Relaxed structures: amorphous SiO2/HfO2 with an oxide layer of 75% Ga and 25% Ce

Each slab has the added oxide between SiO2 below and HfO2 above. Learned potentials melted, quenched and relaxed it. DFT then relaxed only its middle, for up to 12 steps.

A slab (Ce2Ga6Hf24O109Si24), relaxed in r2SCAN:
165
Lattice="10.5 0 0 0 10.5 0 0 0 29" pbc="T T F"
O 0.204 5.249 5.341
O 2.096 7.242 5.474
O 9.776 2.42 5.596
O 7.091 1.838 5.742
O 10 7.893 5.697
O 7.37 8.236 5.679
O 4.869 7.239 5.81
O 8.949 10.359 5.805
Si 0.604 6.722 5.962
Si 8.625 1.405 6.228
Si 10.411 3.842 6.178
O 4.255 3.054 6.346
Si 3.409 7.758 6.319
Si 8.78 8.806 6.278
O 3.461 9.398 6.344
Si 6.324 7.329 6.532
Si 5.748 2.313 6.629
O 7.015 5.874 6.721
O 1.421 3.504 6.761
O 9.135 4.276 7.091
O 5.224 0.851 7.15
O 2.651 1.291 7.337
Si 2.862 2.906 7.268
Si 3.783 0.12 7.375
O 6.499 3.457 7.501
Si 7.624 4.631 7.545
O 0.657 6.54 7.579
O 3.221 7.095 7.797
O 8.755 1.414 7.871
O 8.639 8.682 7.927
O 6.136 8.044 7.996
Si 1.826 6.92 8.62
O 3.176 3.6 8.726
O 3.758 9.966 8.836
Si 7.291 8.768 8.886
O 1.473 8.561 8.972
O 7.843 4.937 9.109
O 7.026 10.352 9.133
Si 9.045 1.491 9.478
Si 2.312 9.72 9.707
Ga 3.647 4.948 9.834
O 10.356 2.385 9.86
O 2.111 5.988 9.867
O 5.026 6.144 9.863
O 1.819 0.752 9.992
O 7.469 7.706 10.136
Ga 6.637 5.588 10.171
O 7.764 2.216 10.293
O 9.323 0.125 10.403
Ce 5.71 0.637 10.709
Si 1.108 1.958 10.839
O 5.017 8.829 11.016
O 4.392 3.855 11.188
O 2.492 9.16 11.208
O 1.954 3.235 11.341
O 7.389 4.582 11.65
Ga 6.578 8.135 11.664
Si 7.637 2.963 11.792
O 7.251 9.87 11.822
Si 8.883 9.996 11.845
O 9.553 8.547 12.099
Si 3.807 9.048 12.101
O 0.633 1.368 12.286
O 6.402 2.036 12.333
Si 3.233 3.697 12.296
O 4.297 0.058 12.534
O 8.989 2.867 12.671
O 1.113 7.055 12.782
O 6.464 6.957 12.926
O 2.95 5.181 12.957
O 9.044 0.342 13.203
Ga 7.558 5.605 13.25
O 3.589 7.86 13.163
Si 9.929 1.685 13.318
Si 10.261 7.722 13.3
O 3.59 2.614 13.436
Si 2.514 6.636 13.507
O 9.219 6.51 13.763
Ce 5.041 1.338 14.409
O 6.929 4.38 14.361
O 0.069 8.675 14.594
O 10.338 1.894 14.84
O 5.673 9.891 14.958
O 2.271 6.628 15.093
O 9.752 4.297 15.499
Ga 9.304 5.97 15.589
O 4.936 6.729 15.718
O 5.071 3.045 15.805
O 1.699 3.36 15.889
Hf 5.908 4.981 15.944
Si 0.115 3.053 15.98
Ga 5.331 8.492 15.996
O 7.57 6.321 16.106
O 3.591 0.902 16.211
Si 10.175 8.803 16.172
O 8.92 9.773 16.386
O 9.89 7.287 16.697
Hf 3.292 2.899 16.886
Hf 3.053 6.567 16.924
O 3.699 8.591 17.064
O 4.045 4.85 17.166
O 0.879 9.252 17.258
O 10.149 2.566 17.468
O 6.384 8.57 17.611
O 6.677 1.272 17.698
O 1.533 5.561 17.652
Hf 2.723 10.312 17.651
O 6.46 5.083 17.902
O 2.031 1.652 18.001
Hf 7.834 10.209 18.027
Hf 7.798 6.707 18.119
O 9.117 5.416 18.681
O 4.148 3.007 18.823
O 8.719 8.367 18.871
O 4.063 6.78 18.978
O 4.173 10.358 19.031
O 9.445 0.265 19.092
Hf 0.391 1.715 19.122
Hf 5.057 4.858 19.231
Hf 0.443 5.271 19.211
Hf 5.562 1.596 19.285
Hf 5.128 8.486 19.287
Hf 0.052 8.859 19.346
O 1.412 10.356 19.693
O 1.126 3.472 19.816
O 6.532 6.95 19.77
O 1.051 7.123 19.77
O 6.604 10.258 19.803
O 6.421 3.37 19.858
O 0.068 1.673 21.42
O 5.316 1.672 21.421
O 0.067 5.171 21.417
O 5.316 5.172 21.422
O 0.066 8.677 21.419
O 5.317 8.671 21.419
O 2.595 1.676 21.614
O 7.845 1.669 21.619
O 2.595 5.175 21.616
O 7.843 5.168 21.616
O 2.594 8.677 21.611
O 7.844 8.673 21.617
Hf 1.481 3.425 21.902
Hf 6.729 3.419 21.906
Hf 1.48 6.927 21.899
Hf 6.73 6.921 21.904
Hf 1.478 10.426 21.9
Hf 6.73 10.422 21.905
Hf 4.064 1.673 23.006
Hf 9.318 1.671 23.008
Hf 4.066 5.174 23.007
Hf 9.317 5.17 23.003
Hf 4.064 8.675 23.003
Hf 9.317 8.674 23.005
O 0.112 3.425 23.375
O 2.919 3.426 23.431
O 5.361 3.422 23.379
O 8.17 3.422 23.433
O 0.113 6.926 23.373
O 2.92 6.926 23.426
O 5.363 6.926 23.379
O 8.172 6.92 23.428
O 0.108 10.426 23.375
O 2.914 10.426 23.43
O 5.355 10.422 23.373
O 8.165 10.422 23.438

A slab (Ce2Ga6Hf24O109Si24), relaxed in r2SCAN:
165
Lattice="10.5 0 0 0 10.5 0 0 0 29" pbc="T T F"
O 7.592 0.254 5.37
O 5.003 0.852 5.36
O 8.409 8.034 5.375
O 2.281 0.068 5.646
O 10.147 10.115 5.596
O 7.334 5.437 5.747
O 4.732 4.597 5.81
O 6.743 2.852 5.915
Si 8.635 9.6 5.897
Si 6.46 1.243 6.03
O 3.147 2.494 6.113
O 2.041 4.934 6.083
Si 3.574 0.929 6.158
O 9.927 5.965 6.18
Si 8.407 6.592 6.206
Si 6.264 4.363 6.365
Si 3.355 4.049 6.498
Si 0.918 10.482 6.544
Si 0.693 5.272 6.951
O 0.814 1.424 7.267
O 8.428 9.501 7.507
O 3.861 0.274 7.634
O 6.341 0.931 7.623
O 0.218 3.897 7.616
O 7.872 6.981 7.698
O 0.94 9.397 7.748
O 5.873 8.886 7.814
O 6.105 4.55 7.997
O 3.555 4.084 8.124
O 1.153 6.205 8.179
Si 7.405 8.448 8.202
Si 5.293 10.36 8.275
Si 0.314 2.493 8.357
O 9.287 2.164 8.75
Si 4.897 4.13 9.037
Si 0.67 9.388 9.343
O 5.018 2.674 9.674
O 1.216 2.791 9.68
Si 0.781 6.487 9.734
O 10.465 7.924 9.706
O 10.399 0.231 9.771
O 7.523 8.436 9.793
O 5.452 0.135 9.859
Si 9.101 1.235 10.181
O 5.054 5.239 10.217
O 2.088 9.369 10.151
O 0.039 5.145 10.386
Si 5.772 1.566 10.557
O 7.371 2.055 10.616
O 2.07 6.812 10.694
Si 0.516 3.617 10.883
O 8.467 10.476 11.117
O 9.68 2.536 11.224
Si 2.334 8.301 11.344
Si 7.798 9.002 11.281
O 7.385 4.962 11.729
Si 5.751 5.282 11.678
O 3.808 8.467 11.94
O 5.137 1.578 12.038
O 6.37 9.253 12.022
Ga 8.064 3.228 12.064
O 1.379 3.724 12.19
O 8.527 7.841 12.155
O 5.663 6.73 12.345
O 1.245 8.578 12.511
O 4.991 4.183 12.58
Si 5.25 8.275 12.639
Si 5.26 2.702 13.208
Hf 8.722 6.156 13.213
O 9.328 4.135 13.278
O 6.913 2.725 13.501
Ga 0.567 3.611 13.828
Si 0.594 8.38 13.968
O 10.419 6.887 14.056
O 5.179 8.491 14.222
O 4.282 2.464 14.428
O 10.14 9.548 14.444
O 1.14 2.111 14.655
O 7.58 5.794 14.744
O 1.829 4.6 14.834
O 1.882 8.453 15.035
O 8.774 1.156 15.483
O 7.779 8.471 15.533
Ga 6.09 9.333 15.528
Ce 8.018 2.977 15.579
Hf 2.686 2.634 15.677
O 6.008 0.63 15.767
Ce 2.635 6.169 15.843
Ga 9.018 9.872 15.796
O 9.689 4.144 15.93
O 3.059 0.464 16.087
O 4.018 4.566 16.079
Si 2.595 9.407 16.234
Ga 7.648 6.741 16.279
O 3.859 8.335 16.409
O 6.416 3.027 17.382
O 1.423 3.23 17.363
Hf 5.145 0.941 17.499
O 6.202 6.408 17.48
O 1.631 9.269 17.54
O 6.31 9.258 17.526
O 1.135 6.09 17.593
O 8.752 6.085 17.626
O 9.023 10.001 17.674
O 3.861 2.557 17.752
Hf 4.889 4.412 17.919
Hf 10.211 4.539 17.856
O 9.069 2.66 17.968
O 3.726 6.198 17.981
Hf 4.798 7.979 18.266
Ga 9.828 1.003 18.354
O 4.116 9.912 18.397
O 0.988 1.024 19.042
O 6.39 1.003 19.074
Hf 2.214 2.735 19.194
Hf 7.532 9.607 19.237
Hf 7.458 2.81 19.276
Hf 2.208 6.006 19.322
Hf 7.521 6.266 19.314
Hf 2.356 9.947 19.31
O 6.267 4.542 19.443
O 0.961 4.402 19.58
O 3.526 4.404 19.651
O 8.779 4.548 19.715
O 6.19 7.929 19.696
O 3.133 7.952 19.724
O 8.71 7.988 19.772
O 8.715 0.909 19.853
O 3.344 1.126 19.883
O 2.266 2.738 21.425
O 7.514 2.741 21.436
O 2.263 6.242 21.43
O 7.51 6.244 21.442
O 2.261 9.733 21.425
O 7.509 9.737 21.438
O 4.795 2.737 21.626
O 10.042 2.739 21.63
O 4.793 6.237 21.623
O 10.039 6.239 21.63
O 4.79 9.735 21.631
O 10.038 9.734 21.634
Hf 3.681 0.986 21.909
Hf 8.929 0.987 21.92
Hf 3.679 4.487 21.908
Hf 8.927 4.487 21.923
Hf 3.676 7.985 21.911
Hf 8.923 7.987 21.925
Hf 1.019 2.735 23.014
Hf 6.264 2.736 23.02
Hf 1.014 6.236 23.016
Hf 6.259 6.236 23.023
Hf 1.018 9.733 23.015
Hf 6.263 9.735 23.023
O 2.312 0.983 23.379
O 5.117 0.988 23.442
O 7.559 0.988 23.391
O 10.372 0.987 23.443
O 2.312 4.482 23.382
O 5.116 4.489 23.44
O 7.559 4.484 23.397
O 10.371 4.489 23.445
O 2.312 7.989 23.389
O 5.116 7.983 23.442
O 7.559 7.991 23.403
O 10.37 7.984 23.447

A slab (Ce2Ga6Hf24O109Si24), relaxed in r2SCAN:
165
Lattice="10.5 0 0 0 10.5 0 0 0 29" pbc="T T F"
O 1.678 7.81 5.234
O 2.26 10.498 5.467
O 1.025 2.388 5.676
O 1.518 5.007 5.732
O 9.948 6.637 5.699
O 4.038 8.484 5.886
O 7.526 5.428 6.005
Si 1.042 6.544 6.015
Si 2.509 8.99 5.992
Si 2.102 1.363 6.342
O 3.497 2.172 6.332
O 5.747 3.474 6.407
O 9.637 4.157 6.425
O 5.216 6.1 6.367
O 5.687 0.768 6.492
Si 0.705 3.779 6.451
Si 9.001 5.64 6.553
Si 4.978 2.168 6.946
Si 6.244 4.941 6.852
Si 4.938 7.596 6.894
O 6.199 8.6 7.167
O 2.074 9.091 7.545
O 1.365 6.654 7.614
Si 6.011 10.142 7.633
O 1.629 1.094 7.89
O 8.922 6.267 8.045
O 0.963 3.523 8.054
O 7.383 0.137 8.301
O 4.189 7.248 8.262
O 9.574 1.588 8.35
O 6.573 4.87 8.459
Si 1.471 7.997 8.54
O 4.911 2.234 8.589
Si 0.591 2.062 8.694
O 4.709 10.22 8.659
O 10.448 8.305 8.967
Si 8.236 1.189 9.169
O 7.427 2.554 9.38
Si 9.444 7.051 9.372
Si 4.468 1.023 9.557
Si 6.856 3.99 9.786
Si 3.868 7.378 9.836
O 2.932 1.014 9.937
O 2.322 7.843 9.89
O 0.792 2.114 10.327
O 8.218 7.683 10.272
O 10.144 5.96 10.394
O 4.014 5.952 10.542
O 8.665 0.602 10.606
O 4.771 8.465 10.633
O 5.521 3.838 10.653
O 7.895 4.76 10.727
O 2.9 3.594 10.803
Si 2.297 2.102 10.943
O 5.193 1.151 10.993
Si 4.182 4.502 11.207
Si 9.234 5.172 11.526
Si 8.138 7.842 11.897
Si 8.571 0.261 12.172
Si 5.057 8.529 12.222
O 9.867 3.939 12.309
O 9.019 9.152 12.318
O 2.878 1.519 12.376
O 6.611 8.078 12.407
Si 4.479 1.103 12.458
O 8.757 6.444 12.56
O 7.116 0.489 12.768
O 4.336 4.6 12.81
O 4.721 10.012 12.918
O 3.994 7.647 12.985
O 9.633 0.963 13.227
O 5.206 1.913 13.637
Ga 3.88 6.074 13.767
Ga 9.49 3.144 13.976
O 7.745 3.82 14.193
O 2.15 6.059 14.38
O 10.259 7.903 14.441
Hf 6.25 0.166 14.581
O 7.9 9.459 14.74
Hf 9.906 9.991 14.743
O 10.414 4.624 14.808
Ga 9.564 6.237 14.876
O 1.441 9.672 14.945
Ce 5.924 3.666 15.004
O 4.884 5.688 15.229
Ga 1.482 7.664 15.175
O 10.078 2.117 15.493
O 7.192 1.553 15.583
O 3.186 3.224 15.642
O 4.406 0.485 15.656
O 5.73 8.293 15.698
Hf 1.772 4.669 15.846
O 8.049 6.524 15.838
Ga 3.046 9.819 15.845
O 3.098 8.008 16.049
O 0.56 6.442 16.451
Hf 7.586 8.427 16.46
O 9.395 9.637 16.679
Hf 4.741 6.945 16.908
Hf 3.684 1.951 17.046
Si 9.989 2.795 17.009
O 5.572 2.56 17.123
O 8.876 3.994 17.2
O 2.901 5.511 17.337
O 2.551 0.254 17.432
O 0.976 3.431 17.398
O 6.014 5.09 17.397
O 6.51 10.104 17.401
Hf 7.329 1.441 17.701
Hf 7.917 5.667 17.846
O 9.391 1.571 17.919
O 6.496 7.534 18.062
Ga 0.321 6.82 18.238
O 9.035 7.379 18.266
O 4.091 8.299 18.521
O 1.085 8.414 18.616
O 3.674 2.97 18.804
Ce 9.717 9.791 18.903
Hf 5.694 3.962 19.146
Hf 2.516 4.561 19.11
Hf 2.597 9.615 19.126
Hf 5.831 9.255 19.154
O 6.937 2.485 19.261
O 0.805 5.596 19.5
O 7.662 10.415 19.521
O 4.359 0.114 19.589
O 0.891 0.27 19.644
O 7.359 5.226 19.625
O 4.198 5.438 19.665
O 2.446 4.191 21.275
O 5.948 4.191 21.277
O 9.448 4.192 21.279
O 2.447 9.441 21.264
O 5.945 9.443 21.265
O 9.448 9.446 21.263
O 2.446 1.467 21.459
O 5.947 1.467 21.462
O 9.447 1.472 21.46
O 2.447 6.715 21.47
O 5.948 6.715 21.468
O 9.448 6.718 21.459
Hf 0.696 0.352 21.746
Hf 4.196 0.351 21.745
Hf 7.697 0.354 21.745
Hf 0.696 5.6 21.759
Hf 4.197 5.601 21.76
Hf 7.698 5.6 21.761
Hf 9.448 8.188 22.846
Hf 2.447 2.933 22.855
Hf 5.947 2.933 22.857
Hf 9.447 2.934 22.858
Hf 2.447 8.189 22.851
Hf 5.948 8.19 22.851
O 0.698 4.226 23.231
O 4.196 4.226 23.23
O 7.696 4.226 23.233
O 0.696 9.479 23.217
O 4.195 9.48 23.218
O 7.694 9.479 23.214
O 0.697 1.784 23.277
O 4.195 1.784 23.275
O 7.697 1.784 23.279
O 0.692 7.039 23.281
O 4.198 7.039 23.284
O 7.701 7.04 23.281

A slab (Ce2Ga6Hf24O109Si24), relaxed in r2SCAN:
165
Lattice="10.5 0 0 0 10.5 0 0 0 29" pbc="T T F"
O 0.426 2.668 5.214
O 3.056 2.138 5.336
O 5.72 2.302 5.279
O 8.345 2.953 5.367
O 6.562 4.777 5.845
Si 6.883 3.196 5.974
Si 4.426 1.811 6.127
Si 9.728 3.36 6.074
Si 1.737 2.535 6.17
O 10.031 4.957 6.2
O 4.343 6.039 6.169
O 3.531 8.483 6.247
O 1.696 6.511 6.348
O 4.562 0.267 6.503
Si 3.181 6.99 6.749
O 1.871 3.975 6.938
Si 5.746 5.693 6.894
Si 0.891 5.282 7.04
O 1.403 1.349 7.246
O 6.633 6.939 7.381
Si 4.098 9.515 7.37
O 4.299 2.592 7.55
O 6.863 2.815 7.569
O 9.836 2.84 7.629
O 9.449 0.381 8.104
Si 0.095 1.511 8.201
O 5.412 4.876 8.255
O 5.341 8.984 8.259
Si 5.512 3.273 8.369
O 3.284 7.019 8.384
O 7.892 8.933 8.431
O 2.936 9.624 8.522
O 0.522 5.616 8.578
Si 6.588 8.017 8.586
Si 8.284 10.316 9.101
O 6.886 0.638 9.346
Si 2.64 8.225 9.319
O 1.024 8.015 9.494
O 0.554 1.843 9.732
O 5.667 2.834 9.919
Si 0.505 6.513 9.904
O 6.752 7.313 10
O 9.438 6.481 10.406
Si 6.203 1.447 10.595
O 8.853 10.066 10.596
O 3.344 7.985 10.756
O 1.682 5.952 10.906
Si 7.912 6.688 10.938
O 4.901 0.813 11.328
Si 0.875 1.829 11.327
O 7.143 5.322 11.425
O 2.229 0.944 11.549
O 7.439 1.533 11.674
Si 2.999 6.655 11.663
O 4.399 5.758 11.811
Si 8.692 0.477 11.929
O 10.085 1.244 12.092
O 1.019 3.248 12.169
O 7.98 7.681 12.223
Si 3.648 0.867 12.376
Si 5.826 5.219 12.403
O 5.699 3.771 13.016
O 2.494 7.086 13.098
O 3.654 2.167 13.346
O 3.721 10.058 13.325
O 8.523 10.142 13.285
O 9.158 5.897 13.627
Ga 2.195 3.096 13.664
O 6.354 6.243 13.674
Si 7.942 6.945 13.655
Hf 10.104 4.185 13.974
O 8.402 3.227 14.123
O 6.295 0.882 14.181
Ga 6.575 2.69 14.169
O 1.652 4.716 14.321
O 0.812 2.276 14.722
Ga 2.357 6.422 14.759
O 7.761 7.884 14.944
Si 3.913 9.644 14.874
O 5.417 8.962 15.101
O 0.865 10.037 15.079
Ce 7.559 10.174 15.124
O 2.967 8.377 15.279
Hf 5.63 6.997 15.637
Si 0.553 0.992 15.673
O 3.943 5.937 15.671
O 3.699 0.379 15.917
O 9.783 4.651 15.921
O 6.63 2.876 16.01
Ga 7.992 4.019 16.085
O 9.456 0.963 16.18
O 7.005 5.684 16.347
O 1.154 6.795 16.269
Ga 1.382 8.746 16.299
O 1.231 1.082 17.207
Hf 10.318 5.692 17.654
O 5.315 7.186 17.665
O 1.439 4.419 17.837
O 0.172 9.091 17.785
O 2.62 9.087 17.761
Hf 3.504 0.468 17.892
Ce 3.147 5.979 17.946
O 8.058 9.694 17.866
O 8.459 4.342 17.987
O 5.218 9.797 17.969
Hf 9.878 0.459 18.145
O 4.989 4.676 18.17
Hf 6.808 5.748 18.396
O 8.751 6.836 18.407
Ga 6.652 0.411 18.526
O 5.32 1.679 18.544
O 8.097 1.537 18.748
O 1.056 6.794 18.883
O 3.002 2.15 19.067
O 10.416 2.013 19.435
Hf 1.538 8.616 19.421
Hf 1.456 3.325 19.517
Hf 4.765 3.28 19.535
Hf 4.99 8.472 19.467
Hf 8.372 8.48 19.478
Hf 8.667 3.213 19.615
O 3.385 7.297 19.622
O 6.675 7.264 19.785
O 6.766 4.26 19.976
O 3.137 4.527 20.029
O 10.217 4.568 19.953
O 10.12 9.666 20.013
O 3.271 9.9 19.983
O 6.736 9.806 20.072
O 1.466 3.354 21.665
O 4.968 3.354 21.661
O 8.476 3.352 21.665
O 1.466 8.606 21.654
O 4.967 8.607 21.655
O 8.471 8.601 21.657
O 1.466 0.633 21.848
O 8.469 0.629 21.846
O 4.97 0.632 21.851
O 1.464 5.88 21.857
O 4.966 5.879 21.858
O 8.469 5.878 21.857
Hf 3.214 4.765 22.147
Hf 6.717 4.767 22.148
Hf 3.216 10.018 22.135
Hf 6.718 10.015 22.138
Hf 10.217 10.012 22.134
Hf 10.216 4.761 22.151
Hf 1.466 2.097 23.244
Hf 4.969 2.101 23.243
Hf 8.47 2.094 23.244
Hf 1.465 7.354 23.24
Hf 4.964 7.354 23.241
Hf 8.467 7.351 23.243
O 3.219 3.392 23.618
O 6.716 3.393 23.618
O 10.218 3.389 23.626
O 3.213 8.646 23.607
O 6.713 8.647 23.613
O 10.217 8.644 23.613
O 10.215 0.946 23.664
O 3.217 0.951 23.663
O 6.721 0.951 23.667
O 3.214 6.205 23.671
O 6.716 6.207 23.67
O 10.214 6.202 23.674

A slab (Ce2Ga6Hf24O109Si24), relaxed in r2SCAN:
165
Lattice="10.5 0 0 0 10.5 0 0 0 29" pbc="T T F"
O 8.34 2.939 5.238
O 9.342 5.638 5.478
O 2.795 9.296 5.669
O 4.373 0.968 5.826
O 0.444 3.66 5.837
O 0.24 7.899 5.802
Si 9.357 4.074 5.924
O 2.63 5.498 5.943
O 7.881 7.636 6.199
O 5.598 9.187 6.249
Si 9.432 7.019 6.346
O 2.979 3.093 6.443
O 5.832 3.13 6.367
Si 4.148 9.952 6.374
O 5.072 6.774 6.536
Si 1.552 8.604 6.541
Si 7.42 2.819 6.647
Si 1.805 4.212 6.568
Si 4.413 2.364 6.675
Si 6.339 7.835 6.813
Si 3.541 6.37 6.991
O 8.438 3.956 7.323
O 2.469 7.542 7.406
O 0.802 9.751 7.405
O 7.462 1.465 7.58
O 9.897 6.681 7.886
O 1.189 4.68 8.025
O 3.784 10.035 7.966
O 4.423 2.023 8.263
O 3.766 5.393 8.266
O 6.7 7.83 8.39
Si 0.62 0.262 8.644
O 9.77 1.144 8.631
O 1.883 1.278 8.645
Si 3.447 0.871 8.828
Si 0.252 5.694 8.886
Si 8.202 1.289 9.034
O 8.224 2.782 9.758
Si 3.293 5.783 9.774
O 1.684 6.216 9.765
Si 6.082 7.325 9.837
O 9.674 5.328 10.034
O 4.504 6.916 9.978
O 0.645 10.056 10.125
O 3.857 0.58 10.328
O 7.344 0.708 10.285
O 7.085 6.147 10.342
O 3.687 4.518 10.725
O 6.142 8.653 10.801
O 5.778 2.901 11.023
Si 7.317 2.359 11.066
Si 8.412 5.5 11.067
Si 0.948 9.911 11.704
Si 4.584 3.687 11.785
O 8.018 4.053 11.765
Si 3.621 0.92 11.861
O 1.292 8.363 11.939
Si 5.314 9.025 12.105
O 3.933 8.267 12.191
O 2.223 0.274 12.262
O 3.637 2.443 12.34
O 8.768 6.472 12.316
O 4.94 0.117 12.513
O 2.466 6.114 12.521
O 7.641 1.798 12.634
Si 2.521 7.691 12.738
O 10.271 10.402 12.694
O 0.112 4.125 12.926
O 5.083 4.461 13.105
O 6.322 8.777 13.367
Hf 8.974 3.24 13.47
Ga 1.42 5.114 13.616
Ga 9.032 6.239 14.068
Si 10.287 0.373 14.27
O 2.458 8.123 14.296
Ce 6.43 0.628 14.45
O 10.068 1.945 14.413
Ga 4.526 5.15 14.682
O 0.252 6.232 14.664
O 8.284 4.63 14.789
O 5.24 6.849 14.847
Si 6.381 7.917 14.773
O 8.796 10.303 14.783
O 2.707 5.152 15.034
O 7.949 7.433 14.999
O 1.113 10.426 15.063
O 7.103 2.245 15.332
O 4.29 0.806 15.847
O 6.457 9.187 15.812
Ga 2.675 10.3 15.949
Ce 1.801 7.104 16.02
Ga 8.555 9.005 16.007
Ga 7.152 3.922 16.124
O 5.374 4.415 16.215
O 10.28 8.38 16.445
O 3.289 8.692 16.735
O 2.377 0.374 17.733
O 8.109 3.749 17.677
O 8.345 9.481 17.811
Hf 4.245 1.333 17.904
O 3.242 6.348 17.898
O 3.221 3.145 17.975
O 0.447 3.21 17.951
O 0.611 6.372 17.951
O 5.735 6.525 17.976
O 8.552 6.465 18.081
O 5.711 2.654 18.335
Hf 4.609 4.678 18.261
Hf 4.595 8.164 18.277
Hf 9.886 4.746 18.379
Hf 9.789 8.031 18.35
O 5.431 10.199 18.423
Hf 1.76 3.004 19.439
Hf 7.294 3.09 19.473
Hf 2.015 6.454 19.543
Hf 7.121 6.479 19.52
O 0.896 8.448 19.453
Hf 7.219 9.883 19.46
Hf 1.836 10.296 19.599
O 6.035 4.745 19.728
O 7.994 1.235 19.843
O 6.075 8.202 19.774
O 3.401 1.219 19.919
O 0.706 1.288 19.877
O 0.777 4.806 19.913
O 3.377 8.197 19.879
O 8.603 4.68 20.005
O 3.34 4.829 19.963
O 8.579 8.278 20.024
O 2.168 3.011 21.639
O 7.419 3.011 21.629
O 2.169 6.51 21.64
O 7.42 6.51 21.629
O 2.168 10.012 21.64
O 7.418 10.012 21.63
O 4.694 3.006 21.835
O 9.946 3.008 21.83
O 4.694 6.505 21.833
O 9.947 6.508 21.828
O 4.693 10.006 21.835
O 9.945 10.006 21.831
Hf 3.58 1.257 22.127
Hf 8.833 1.257 22.114
Hf 3.58 4.756 22.126
Hf 8.832 4.757 22.114
Hf 3.582 8.256 22.125
Hf 8.833 8.256 22.114
Hf 0.915 3.006 23.222
Hf 6.17 3.005 23.216
Hf 0.915 6.506 23.222
Hf 6.169 6.505 23.215
Hf 0.916 10.005 23.222
Hf 6.17 10.005 23.216
O 2.21 1.26 23.599
O 5.023 1.255 23.648
O 7.463 1.259 23.587
O 10.269 1.256 23.642
O 2.21 4.757 23.598
O 5.022 4.756 23.647
O 7.462 4.758 23.585
O 10.268 4.758 23.644
O 2.21 8.259 23.596
O 5.022 8.255 23.647
O 7.462 8.258 23.584
O 10.268 8.255 23.644
